Relaxed crystal structures

ZnSiO3 (Pbca), relaxed in r2SCANh:
{"group": "Pbca", "cell": {"a": 5.285, "b": 18.169, "c": 9.172}, "sites": [["Zn", "8c", 0.0866, 0.1261, 0.1416], ["Zn", "8c", 0.0898, 0.1239, 0.4851], ["Si", "8c", 0.0948, 0.7252, 0.6643], ["Si", "8c", 0.2188, 0.0272, 0.834], ["O", "8c", 0.0662, 0.5519, 0.715], ["O", "8c", 0.0964, 0.6853, 0.1662], ["O", "8c", 0.1213, 0.6882, 0.5055], ["O", "8c", 0.1596, 0.1966, 0.7553], ["O", "8c", 0.2111, 0.5675, 0.9849], ["O", "8c", 0.221, 0.5623, 0.3391]]}

PrLuO3 (Pnma), relaxed in r2SCANh:
{"group": "Pnma", "cell": {"a": 6.003, "b": 8.335, "c": 5.753}, "sites": [["Pr", "4c", 0.0556, 0.25, 0.4819], ["Lu", "4a", 0, 0, 0], ["O", "4c", 0.4456, 0.25, 0.6252], ["O", "8d", 0.1967, 0.5666, 0.6943]]}

BiBO3 (P21/c), relaxed in r2SCANh:
{"group": "P2_1/c", "cell": {"a": 6.607, "b": 5.04, "c": 8.308, "beta": 109.04}, "sites": [["Bi", "4e", 0.2416, 0.2374, 0.1239], ["B", "4e", 0.2901, 0.7477, 0.8876], ["O", "4e", 0.1663, 0.6225, 0.4668], ["O", "4e", 0.2607, 0.0212, 0.3612], ["O", "4e", 0.4311, 0.6147, 0.3289]]}

HoAlO3 (Pnma), relaxed in r2SCANh:
{"group": "Pnma", "cell": {"a": 5.309, "b": 7.327, "c": 5.135}, "sites": [["Ho", "4c", 0.0567, 0.25, 0.4864], ["Al", "4a", 0, 0, 0], ["O", "4c", 0.4766, 0.25, 0.5877], ["O", "8d", 0.2048, 0.5461, 0.7044]]}

SrZrO3 (Pnma), relaxed in r2SCANh:
{"group": "Pnma", "cell": {"a": 5.828, "b": 8.193, "c": 5.783}, "sites": [["Sr", "4c", 0.0303, 0.25, 0.4936], ["Zr", "4a", 0, 0, 0], ["O", "4c", 0.4818, 0.25, 0.5736], ["O", "8d", 0.2148, 0.5387, 0.7146]]}

LaScO3 (Pnma), relaxed in r2SCANh:
{"group": "Pnma", "cell": {"a": 5.787, "b": 8.084, "c": 5.668}, "sites": [["La", "4c", 0.044, 0.25, 0.4891], ["Sc", "4a", 0, 0, 0], ["O", "4c", 0.4678, 0.25, 0.5977], ["O", "8d", 0.2042, 0.552, 0.7043]]}

AgTeO3 (P21/m), relaxed in r2SCANh:
{"group": "P2_1/m", "cell": {"a": 5.473, "b": 7.388, "c": 6.934, "beta": 101.3}, "sites": [["Ag", "2a", 0, 0, 0], ["Ag", "2e", 0.435, 0.25, 0.1808], ["Te", "2c", 0, 0, 0.5], ["Te", "2e", 0.5161, 0.25, 0.681], ["O", "2e", 0.6594, 0.25, 0.9427], ["O", "2e", 0.9052, 0.25, 0.4377], ["O", "4f", 0.2255, 0.0097, 0.3257], ["O", "4f", 0.2626, 0.0641, 0.7201]]}
